Relaxed structures from a DFT study of gaseous MgBr(NH2); name: amidobromomagnesium

They can include metastable forms and fragments. An ion may have rearranged or come apart. Learned potentials proposed many of the starting structures.

The neutral form of MgBr(NH2) (1 Br, 2 H, 1 Mg and 1 N atoms, singlet), relaxed in ωB97X-D3(BJ):
5
pbc="F F F"
Mg -0.282 0.198 -0.832
Br -1.01 0.708 -2.982
N 0.306 -0.215 0.903
H -0.061 -0.939 1.502
H 1.047 0.247 1.409

The cation of MgBr(NH2) (1 Br, 2 H, 1 Mg and 1 N atoms, charge +1, doublet), relaxed in ωB97X-D3(BJ):
5
pbc="F F F"
Mg -0.301 0.294 -0.96
Br -0.95 0.921 -3.033
N 0.301 -0.292 0.96
H -0.287 -0.316 1.8
H 1.237 -0.608 1.232

The anion of MgBr(NH2) (1 Br, 2 H, 1 Mg and 1 N atoms, charge -1, doublet), relaxed in ωB97X-D3(BJ):
5
pbc="F F F"
Mg -0.568 -0.68 -0.905
Br -0.591 1.139 -2.6
N 0.225 -0.249 0.818
H 0.316 -0.86 1.619
H 0.618 0.65 1.068
